Relaxed point defects in Zr6Sc2Mg2N7C3 (Pmmm)

Each is one defect in a periodic cell, named by the atoms that it adds and removes. Nearby atoms may have rearranged, and its site needn't be the most stable one. Unless it was free, the lattice is the bulk crystal's, which may come from another functional.

Cu in place of one Mg atom (C18CuMg11N42Sc12Zr36), relaxed in r2SCAN:
120
Lattice="0 0 9.143 9.732 0 0 0 16.1982 0" pbc="T T T"
Zr 0.001 0.004 0.002
N 1.677 1.49 0.003
N 4.868 1.516 -0.001
N 8.06 1.489 0.003
Mg 0.002 13.04 0
Mg 3.246 13.039 0
Mg 6.49 13.039 0
N 1.621 14.671 0.001
N 4.868 14.67 0.001
N 8.116 14.672 0.001
Zr 3.245 16.196 0.002
Zr 6.489 16.196 0.002
Cu 0.002 2.74 0.243
Zr 1.617 4.753 2.246
Zr 8.119 4.753 2.246
N 0.002 0 2.288
Sc 1.627 1.641 2.283
Sc 4.868 1.641 2.283
Sc 8.109 1.641 2.283
N 3.244 3.167 2.273
N 6.492 3.167 2.273
Zr 4.868 4.771 2.277
C 0.002 6.379 2.275
C 3.249 6.391 2.283
C 6.487 6.391 2.283
Zr 1.624 8.102 2.282
Zr 4.868 8.106 2.288
Zr 8.113 8.102 2.283
C 0.002 9.819 2.284
C 3.246 9.822 2.285
C 6.491 9.822 2.285
Zr 1.623 11.442 2.286
Zr 4.868 11.443 2.286
Zr 8.113 11.442 2.286
N 0.002 13.036 2.29
N 3.244 13.036 2.289
N 6.492 13.036 2.289
Sc 1.625 14.562 2.289
Sc 4.868 14.567 2.293
Sc 8.111 14.562 2.289
N 3.252 16.193 2.292
N 6.484 16.193 2.292
N 0.002 3.166 2.356
Zr 0.002 0.013 4.572
Zr 3.243 0.009 4.578
Zr 6.493 0.009 4.578
N 1.632 1.512 4.57
N 4.868 1.525 4.574
N 8.104 1.512 4.57
Mg 0.002 3.174 4.565
Mg 3.239 3.173 4.572
Mg 6.498 3.173 4.572
N 1.63 4.82 4.561
N 4.868 4.801 4.57
N 8.106 4.82 4.561
Zr 0.002 6.399 4.565
Zr 3.237 6.408 4.568
Zr 6.499 6.408 4.568
C 1.624 8.1 4.568
C 4.868 8.107 4.568
C 8.112 8.1 4.568
Zr 0.002 9.78 4.569
Zr 3.245 9.784 4.569
Zr 6.491 9.784 4.569
N 1.624 11.399 4.57
N 4.868 11.4 4.57
N 8.112 11.399 4.57
Mg 0.002 13.041 4.572
Mg 3.247 13.041 4.572
Mg 6.489 13.041 4.572
N 1.621 14.684 4.574
N 4.868 14.678 4.573
N 8.115 14.684 4.574
N 0.002 3.178 6.745
Zr 4.868 8.107 6.85
N 0.002 0.013 6.868
Sc 4.868 1.642 6.865
Sc 1.605 1.659 6.876
Sc 8.131 1.659 6.876
N 3.24 3.168 6.869
N 6.496 3.168 6.869
Zr 1.609 4.749 6.886
Zr 8.127 4.749 6.886
Zr 4.868 4.772 6.86
C 0.002 6.381 6.858
C 3.249 6.391 6.852
C 6.487 6.391 6.852
Zr 1.624 8.102 6.853
Zr 8.113 8.102 6.853
C 0.002 9.82 6.854
C 3.246 9.822 6.854
C 6.491 9.822 6.854
Zr 1.623 11.442 6.854
Zr 4.868 11.443 6.854
Zr 8.113 11.443 6.854
N 0.002 13.038 6.853
N 3.244 13.036 6.855
N 6.492 13.036 6.855
Sc 1.626 14.565 6.858
Sc 4.868 14.567 6.856
Sc 8.11 14.565 6.858
N 3.25 16.194 6.855
N 6.485 16.194 6.855
Mg 3.239 3.171 9.141
Mg 6.497 3.171 9.141
N 4.868 4.813 9.14
N 1.677 4.885 9.135
N 8.059 4.885 9.135
Zr 0.002 6.403 9.138
Zr 3.251 6.434 9.139
Zr 6.485 6.434 9.139
C 1.624 8.113 9.14
C 4.868 8.125 9.14
C 8.112 8.113 9.14
Zr 0.002 9.783 9.14
Zr 3.244 9.791 9.141
Zr 6.492 9.791 9.141
N 1.624 11.403 9.142
N 4.868 11.404 9.142
N 8.112 11.403 9.142

Cu in place of one Sc atom (C18CuMg12N42Sc11Zr36), relaxed in r2SCAN:
120
Lattice="0 0 9.143 9.732 0 0 0 16.1982 0" pbc="T T T"
Zr 0.035 0.045 0.049
Zr 3.213 0.045 0.049
N 4.86 1.525 0.007
N 8.121 1.525 0.007
Mg 0.032 3.128 0.015
Mg 3.216 3.128 0.015
Mg 6.49 3.15 0.007
N 1.624 4.782 0.007
Zr 0.002 6.406 0.007
Zr 3.247 6.406 0.007
Zr 6.49 6.413 0.003
C 1.624 8.094 0.001
C 4.865 8.099 -0.001
C 8.115 8.099 -0.001
Zr 0.003 9.786 -0.001
Zr 3.245 9.786 -0.001
Zr 6.49 9.783 -0.001
Mg 3.25 13.06 -0.001
N 1.624 14.687 0.012
Zr 6.49 16.178 0.005
Sc 4.842 1.639 2.281
Sc 8.137 1.64 2.281
N 3.317 3.212 2.291
N 6.49 3.163 2.283
N 9.663 3.212 2.292
Zr 1.624 4.669 2.287
Zr 4.861 4.747 2.285
Zr 8.119 4.748 2.285
C 0.005 6.381 2.286
C 3.244 6.381 2.286
C 6.49 6.393 2.287
Zr 1.624 8.088 2.285
Zr 4.865 8.099 2.286
Zr 8.116 8.099 2.286
C 0.003 9.809 2.285
C 3.245 9.809 2.285
C 6.49 9.806 2.285
Zr 4.868 11.445 2.284
Zr 8.112 11.445 2.284
Zr 1.624 11.454 2.284
N 0.001 13.008 2.283
N 3.247 13.008 2.283
N 6.49 12.996 2.283
Sc 1.624 14.596 2.277
Sc 4.869 14.563 2.279
Sc 8.112 14.563 2.279
N 3.334 16.085 2.273
N 9.647 16.086 2.273
N 6.49 16.187 2.283
Cu 1.62 1.912 2.604
Zr 0.023 0.038 4.507
Zr 3.226 0.038 4.508
N 1.624 14.695 4.546
N 4.862 1.526 4.561
N 8.118 1.526 4.561
Mg 3.253 3.157 4.578
Mg 6.49 3.151 4.564
Mg 9.728 3.157 4.578
N 1.624 4.796 4.574
N 4.873 4.816 4.578
N 8.108 4.816 4.578
Zr 0.003 6.408 4.567
Zr 3.246 6.408 4.567
Zr 6.49 6.41 4.571
C 1.624 8.096 4.571
C 4.865 8.099 4.572
C 8.115 8.099 4.572
Zr 0.003 9.786 4.57
Zr 3.245 9.786 4.57
Zr 6.49 9.783 4.57
N 1.624 11.394 4.571
N 4.867 11.388 4.571
N 8.113 11.388 4.571
Mg 6.49 13.047 4.578
Mg 3.251 13.058 4.565
Mg 9.73 13.058 4.565
N 4.882 14.676 4.575
N 8.098 14.677 4.575
Zr 6.49 16.181 4.557
N 1.624 1.525 4.668
Sc 1.624 1.617 6.845
Sc 1.624 14.598 6.85
N 3.259 16.185 6.846
N 9.721 16.185 6.847
N 6.49 0.01 6.855
Sc 4.861 1.624 6.856
Sc 8.119 1.624 6.856
N 3.262 3.181 6.854
N 6.49 3.166 6.858
N 9.719 3.181 6.854
Zr 1.624 4.744 6.858
Zr 4.866 4.748 6.863
Zr 8.114 4.748 6.863
C 0.004 6.381 6.859
C 3.244 6.381 6.859
C 6.49 6.39 6.858
Zr 1.624 8.094 6.858
Zr 4.867 8.099 6.857
Zr 8.113 8.099 6.857
C 0.004 9.816 6.856
C 3.245 9.816 6.856
C 6.49 9.814 6.856
Zr 1.624 11.455 6.856
Zr 4.871 11.453 6.855
Zr 8.109 11.453 6.855
N 0.007 13.035 6.853
N 3.241 13.035 6.853
N 6.49 13.016 6.853
Sc 4.847 14.589 6.855
Sc 8.134 14.59 6.855
N 1.625 1.499 9.006
N 4.872 4.818 9.14
N 8.108 4.818 9.14
N 1.624 11.393 9.139
N 4.867 11.387 9.139
N 8.113 11.387 9.139
Mg 6.49 13.047 9.13
Mg 9.73 13.06 9.142
N 4.885 14.672 9.129
N 8.096 14.673 9.129

Cu in place of one Zr atom (C18CuMg12N42Sc12Zr35), relaxed in r2SCAN:
120
Lattice="0 0 9.143 9.732 0 0 0 16.1982 0" pbc="T T T"
Zr 0.002 0.007 0.001
N 1.631 1.488 0.001
N 4.868 1.51 0.001
N 8.105 1.488 0.001
Mg 3.274 3.145 0.001
Mg 6.463 3.145 0.001
Mg 0.002 3.208 0.001
N 1.77 4.663 0.001
N 7.966 4.663 0.001
N 4.868 4.809 0.001
Zr 3.215 6.404 0.001
Zr 6.521 6.404 0.001
Cu 0.002 6.979 0.004
C 4.868 8.095 0.001
C 1.684 8.182 0.001
C 8.052 8.182 0.001
Zr 0.002 9.799 0.001
Zr 3.237 9.773 0.001
Zr 6.499 9.773 0.001
N 1.623 11.414 0.001
N 4.868 11.412 0.001
N 8.113 11.414 0.001
Mg 0.002 13.038 0.001
Mg 3.245 13.029 0.001
Mg 6.491 13.029 0.001
N 1.624 14.672 0.001
N 4.868 14.672 0.001
N 8.112 14.672 0.001
Zr 3.244 16.195 0.001
Zr 6.492 16.195 0.001
Zr 1.605 4.768 2.185
Zr 8.131 4.768 2.185
N 0.002 0 2.289
Sc 1.629 1.644 2.286
Sc 4.868 1.64 2.302
Sc 8.107 1.644 2.286
N 0.002 3.171 2.258
N 3.261 3.154 2.305
N 6.476 3.154 2.305
Zr 4.868 4.748 2.28
C 0.002 6.395 2.295
C 3.233 6.386 2.273
C 6.503 6.386 2.273
Zr 1.605 8.075 2.261
Zr 4.868 8.091 2.285
Zr 8.131 8.075 2.261
C 0.002 9.809 2.283
C 3.255 9.817 2.293
C 6.482 9.817 2.293
Zr 1.626 11.441 2.291
Zr 4.868 11.432 2.288
Zr 8.11 11.441 2.291
N 0.002 13.03 2.294
N 3.243 13.03 2.293
N 6.494 13.03 2.293
Sc 1.624 14.563 2.288
Sc 4.868 14.558 2.286
Sc 8.112 14.563 2.288
N 3.244 16.189 2.289
N 6.492 16.189 2.289
Zr 0.002 0.01 4.572
Zr 6.49 -0.002 4.572
N 1.621 1.518 4.572
N 4.868 1.498 4.572
N 8.115 1.518 4.572
Mg 0.002 3.205 4.572
Mg 3.22 3.182 4.572
Mg 6.517 3.182 4.572
N 1.626 4.806 4.572
N 4.868 4.809 4.572
N 8.11 4.806 4.573
Zr 0.002 6.378 4.572
Zr 3.226 6.385 4.572
Zr 6.51 6.385 4.572
C 1.628 8.099 4.572
C 4.868 8.089 4.572
C 8.108 8.099 4.572
Zr 0.002 9.762 4.572
Zr 3.238 9.763 4.572
Zr 6.498 9.763 4.572
N 1.622 11.385 4.572
N 4.868 11.398 4.572
N 8.114 11.385 4.572
Mg 0.002 13.037 4.572
Mg 3.253 13.03 4.572
Mg 6.484 13.03 4.572
N 1.622 14.679 4.572
N 4.868 14.676 4.572
N 8.114 14.679 4.572
Zr 3.247 16.197 4.572
Sc 4.868 1.64 6.842
N 3.261 3.154 6.84
N 6.476 3.154 6.84
C 0.002 6.395 6.849
N 0.002 13.029 6.85
N 0.002 0 6.856
Sc 1.629 1.644 6.859
Sc 8.107 1.644 6.859
N 0.002 3.171 6.887
Zr 4.868 4.748 6.864
C 3.233 6.386 6.871
C 6.503 6.386 6.871
Zr 1.605 8.075 6.883
Zr 4.868 8.091 6.859
Zr 8.131 8.075 6.883
C 0.002 9.809 6.861
C 3.255 9.817 6.852
C 6.481 9.817 6.852
Zr 1.626 11.441 6.853
Zr 4.868 11.432 6.856
Zr 8.11 11.441 6.853
N 3.243 13.03 6.851
N 6.494 13.03 6.851
Sc 1.624 14.563 6.856
Sc 4.868 14.558 6.859
Sc 8.112 14.563 6.856
N 3.244 16.189 6.855
N 6.492 16.189 6.855
Zr 1.605 4.769 6.958
Zr 8.132 4.769 6.958

Cu in place of one C atom (C17CuMg12N42Sc12Zr36), relaxed in r2SCAN:
120
Lattice="0 0 9.143 9.732 0 0 0 16.1982 0" pbc="T T T"
Zr 0.001 0.001 0.001
Zr 3.246 0.001 0.001
Zr 6.49 0.001 0.001
N 1.624 1.514 0.001
N 4.865 1.517 0.001
N 8.114 1.517 0.001
Mg 0.01 3.132 0.001
Mg 3.238 3.131 0.001
Mg 6.49 3.16 0.001
N 1.624 4.763 0.001
N 4.874 4.776 0.001
N 8.107 4.777 0.001
Zr 3.353 6.265 0.001
Zr 9.627 6.265 0.001
Zr 6.49 6.433 0.001
Cu 1.625 8.1 0.001
C 4.868 8.1 0.001
C 8.113 8.1 0.001
Zr 6.49 9.767 0.001
Zr 3.353 9.936 0.001
Zr 9.627 9.935 0.001
N 1.624 11.437 0.001
N 4.874 11.424 0.001
N 8.107 11.424 0.001
Mg 6.49 13.04 0.001
Mg 0.01 13.069 0.001
Mg 3.238 13.069 0.001
N 1.624 14.687 0.001
N 4.865 14.683 0.001
N 8.114 14.683 0.001
N 0.002 0.001 2.287
N 3.245 0.001 2.287
N 6.49 0.001 2.285
Sc 1.624 1.638 2.29
Sc 4.867 1.636 2.287
Sc 8.112 1.636 2.287
N 0 3.153 2.293
N 3.248 3.153 2.294
N 6.49 3.153 2.292
Zr 1.624 4.762 2.297
Zr 4.879 4.753 2.328
Zr 8.102 4.753 2.328
C 0.003 6.368 2.286
C 3.245 6.368 2.286
C 6.49 6.379 2.29
Zr 4.856 8.1 2.278
Zr 8.124 8.1 2.278
C 0.003 9.833 2.286
C 3.245 9.833 2.286
C 6.49 9.822 2.29
Zr 1.624 11.439 2.297
Zr 4.879 11.448 2.328
Zr 8.102 11.448 2.328
N 0 13.047 2.293
N 3.249 13.047 2.294
N 6.49 13.048 2.292
Sc 1.624 14.563 2.29
Sc 4.867 14.564 2.287
Sc 8.112 14.564 2.287
Zr 1.624 8.1 2.429
Zr -0.001 0.001 4.572
Zr 3.248 0.001 4.572
Zr 6.49 0.001 4.572
N 1.624 1.516 4.572
N 4.867 1.515 4.572
N 8.113 1.516 4.572
Mg 6.49 3.148 4.572
Mg 0.011 3.15 4.572
Mg 3.238 3.15 4.572
N 1.624 4.787 4.572
N 4.876 4.787 4.572
N 8.105 4.786 4.572
Zr 3.261 6.4 4.572
Zr 6.49 6.44 4.572
Zr 9.719 6.4 4.572
C 1.624 8.1 4.572
C 4.869 8.1 4.572
C 8.111 8.1 4.572
Zr 3.261 9.801 4.572
Zr 6.49 9.76 4.572
Zr 9.719 9.801 4.572
N 1.624 11.414 4.572
N 4.876 11.414 4.572
N 8.105 11.414 4.572
Mg 0.011 13.05 4.572
Mg 3.238 13.05 4.572
Mg 6.49 13.053 4.572
N 1.624 14.685 4.572
N 4.867 14.685 4.572
N 8.113 14.685 4.572
Zr 1.624 8.1 6.715
Zr 1.624 4.762 6.847
Zr 4.879 4.753 6.816
Zr 8.102 4.753 6.816
Zr 1.624 11.439 6.847
Zr 4.879 11.448 6.816
Zr 8.102 11.448 6.816
N 0.002 0.001 6.858
N 3.245 0.001 6.858
N 6.49 0.001 6.859
Sc 1.624 1.638 6.854
Sc 4.867 1.636 6.857
Sc 8.112 1.636 6.857
N 0 3.153 6.851
N 3.248 3.153 6.851
N 6.49 3.153 6.852
C 0.003 6.368 6.859
C 3.245 6.368 6.859
C 6.49 6.379 6.854
Zr 4.857 8.1 6.867
Zr 8.124 8.1 6.867
C 0.003 9.833 6.859
C 3.246 9.833 6.859
C 6.49 9.822 6.854
N 0 13.047 6.851
N 3.249 13.047 6.851
N 6.49 13.048 6.852
Sc 1.624 14.563 6.854
Sc 4.867 14.564 6.857
Sc 8.112 14.564 6.857

Cu in place of one N atom (C18CuMg12N41Sc12Zr36), relaxed in r2SCAN:
120
Lattice="0 0 9.143 9.732 0 0 0 16.1982 0" pbc="T T T"
N 1.622 1.516 0
N 4.897 1.494 0
N 8.079 1.494 0
Mg 3.519 3.025 0
Mg 9.457 3.025 0
Mg 6.488 3.168 0
Cu 1.622 4.458 0
N 4.881 4.79 0
N 8.095 4.79 0
Zr 6.488 6.424 0
Zr 3.319 6.528 0
Zr 9.657 6.528 0
C 1.622 8.116 0
C 4.862 8.105 0
C 8.114 8.105 0
Zr 0 9.806 0
Zr 3.244 9.806 0
Zr 6.488 9.796 0
N 1.622 11.406 0
N 4.865 11.415 0
N 8.111 11.415 0
Mg 3.249 13.023 0
Mg 6.488 13.021 0
Mg 9.727 13.023 0
N 1.622 14.68 0
N 4.861 14.676 0
N 8.115 14.676 0
Zr 3.246 16.163 0
Zr 6.488 16.174 0
Zr 9.73 16.163 0
Sc 1.622 1.648 2.259
Sc 4.886 1.624 2.31
Sc 8.09 1.624 2.31
N 3.248 3.16 2.298
N 6.488 3.157 2.29
N 9.728 3.16 2.298
Zr 4.862 4.783 2.292
Zr 8.114 4.783 2.292
C 0.002 6.386 2.283
C 3.242 6.386 2.283
C 6.488 6.39 2.286
Zr 1.622 8.109 2.286
Zr 4.876 8.121 2.298
Zr 8.1 8.121 2.298
C -0.001 9.83 2.285
C 3.245 9.83 2.285
C 6.488 9.829 2.282
Zr 1.622 11.44 2.29
Zr 4.87 11.434 2.29
Zr 8.106 11.434 2.29
N 0.004 13.044 2.287
N 3.24 13.044 2.287
N 6.488 13.042 2.286
Sc 4.863 14.55 2.293
Sc 8.113 14.55 2.293
Sc 1.622 14.555 2.291
N 3.247 16.196 2.284
N 6.488 16.194 2.292
N 9.729 16.196 2.284
Zr 1.622 4.771 2.491
Zr 0.01 -0.002 4.571
Zr 3.234 -0.002 4.571
N 1.622 1.523 4.571
N 4.87 1.516 4.571
N 8.106 1.516 4.571
Mg 3.308 3.123 4.571
Mg 9.668 3.123 4.571
Mg 6.488 3.178 4.571
N 1.622 4.822 4.571
N 4.868 4.799 4.571
N 8.108 4.799 4.571
Zr 6.488 6.429 4.571
Zr 3.281 6.488 4.571
Zr 9.695 6.488 4.571
C 1.622 8.12 4.571
C 4.872 8.119 4.571
C 8.104 8.119 4.571
Zr 3.245 9.795 4.571
Zr 6.488 9.789 4.571
Zr 9.731 9.795 4.571
N 1.622 11.41 4.571
N 4.861 11.419 4.571
N 8.115 11.419 4.571
Mg 3.247 13.03 4.571
Mg 6.488 13.022 4.571
Mg 9.729 13.03 4.571
N 1.622 14.688 4.571
N 4.864 14.683 4.571
N 8.112 14.683 4.571
Zr 6.488 16.175 4.571
Zr 1.622 4.771 6.652
Sc 4.886 1.624 6.833
Sc 8.09 1.624 6.833
N 3.248 3.16 6.845
N 9.728 3.16 6.845
Zr 4.876 8.121 6.845
Zr 8.1 8.121 6.845
Sc 1.622 1.648 6.884
N 6.488 3.157 6.853
Zr 4.862 4.783 6.851
Zr 8.114 4.783 6.851
C 0.002 6.386 6.86
C 3.242 6.386 6.86
C 6.488 6.39 6.857
Zr 1.622 8.109 6.857
C -0.001 9.83 6.858
C 3.245 9.83 6.858
C 6.488 9.829 6.861
Zr 1.622 11.44 6.853
Zr 4.87 11.434 6.853
Zr 8.106 11.434 6.853
N 0.004 13.044 6.856
N 3.24 13.044 6.856
N 6.488 13.042 6.857
Sc 4.863 14.55 6.85
Sc 8.113 14.55 6.85
Sc 1.622 14.555 6.852
N 3.247 16.196 6.859
N 6.488 16.194 6.851
N 9.729 16.196 6.859
